Relaxed crystal structures

LiBaAcIrO6 (F-43m), relaxed in r2SCAN:
{"group": "F-43m", "cell": {"a": 8.005}, "sites": [["Ba", "4c", 0.25, 0.25, 0.25], ["Ac", "4d", 0.75, 0.75, 0.75], ["Li", "4b", 0.5, 0.5, 0.5], ["Ir", "4a", 0, 0, 0], ["O", "24f", 0.2406, 0, 0]]}

CsBaLaIrO6 (F-43m), relaxed in r2SCAN:
{"group": "F-43m", "cell": {"a": 8.638}, "sites": [["Ba", "4c", 0.25, 0.25, 0.25], ["Cs", "4d", 0.75, 0.75, 0.75], ["La", "4b", 0.5, 0.5, 0.5], ["Ir", "4a", 0, 0, 0], ["O", "24f", 0.2242, 0, 0]]}

Ra2BaIrO6 (R-3), relaxed in r2SCAN:
{"group": "R-3", "cell": {"a": 6.351, "c": 14.93}, "sites": [["Ir", "3a", 0, 0, 0], ["Ba", "3b", 0, 0, 0.5], ["Ra", "6c", 0, 0, 0.2456], ["O", "18f", 0.1973, 0.2799, 0.0748]]}

LiBa4LaIr2O12 (R-3m), relaxed in r2SCAN:
{"group": "R-3m", "cell": {"a": 5.879, "c": 29.572}, "sites": [["Li", "3a", 0, 0, 0], ["La", "3b", 0, 0, 0.5], ["Ba", "6c", 0, 0, 0.1139], ["Ba", "6c", 0, 0, 0.3705], ["Ir", "6c", 0, 0, 0.2547], ["O", "18h", 0.8436, 0.1564, 0.2908], ["O", "18h", 0.1536, 0.8464, 0.2155]]}

Ra2BaIrO6 (I4/m), relaxed in r2SCAN:
{"group": "I4/m", "cell": {"a": 13.796, "c": 8.93}, "sites": [["Ir", "2a", 0, 0, 0], ["Ir", "8h", 0.4053, 0.1955, 0], ["Ba", "2b", 0, 0, 0.5], ["Ba", "8h", 0.0866, 0.261, 0], ["Ra", "4d", 0, 0.5, 0.25], ["Ra", "16i", 0.2124, 0.1054, 0.277], ["O", "4e", 0, 0, 0.2152], ["O", "8h", 0.1276, 0.0625, 0], ["O", "16i", 0.404, 0.1988, 0.219], ["O", "8h", 0.4496, 0.3276, 0], ["O", "8h", 0.2725, 0.2435, 0], ["O", "8h", 0.3634, 0.0644, 0], ["O", "8h", 0.5399, 0.1536, 0]]}

Ra2BaIrO6 (P-1), relaxed in r2SCAN:
{"group": "P-1", "cell": {"a": 13.806, "b": 10.724, "c": 8.917, "alpha": 65.69, "beta": 90.39, "gamma": 50.05}, "sites": [["Ir", "1a", 0, 0, 0], ["Ir", "2i", 0.2096, 0.3913, 0.8037], ["Ir", "2i", 0.3993, 0.8101, 0.5925], ["Ba", "1b", 0, 0, 0.5], ["Ba", "2i", 0.825, 0.5223, 0.7403], ["Ba", "2i", 0.6534, 0.1724, 0.9191], ["Ra", "2i", 0.5006, 0.0016, 0.7508], ["Ra", "2i", 0.1068, 0.2067, 0.1685], ["Ra", "2i", 0.1073, 0.2165, 0.6103], ["Ra", "2i", 0.6801, 0.4296, 0.0672], ["Ra", "2i", 0.683, 0.4219, 0.5179], ["O", "2i", 0.0228, -0.0083, 0.2183], ["O", "2i", 0.0641, 0.1253, 0.9211], ["O", "2i", 0.8107, 0.2548, 0.8863], ["O", "2i", 0.2128, 0.3947, 0.0209], ["O", "2i", 0.1976, 0.4014, 0.5796], ["O", "2i", 0.1216, 0.6554, 0.6709], ["O", "2i", 0.0293, 0.4864, 0.7651], ["O", "2i", 0.2987, 0.1291, 0.9353], ["O", "2i", 0.3862, 0.3068, 0.8379], ["O", "2i", 0.4104, 0.8044, 0.8141], ["O", "2i", 0.384, 0.8111, 0.3733], ["O", "2i", 0.2231, 0.8994, 0.566], ["O", "2i", 0.4843, 0.5447, 0.7267], ["O", "2i", 0.5722, 0.725, 0.616], ["O", "2i", 0.3072, 0.0787, 0.4547]]}
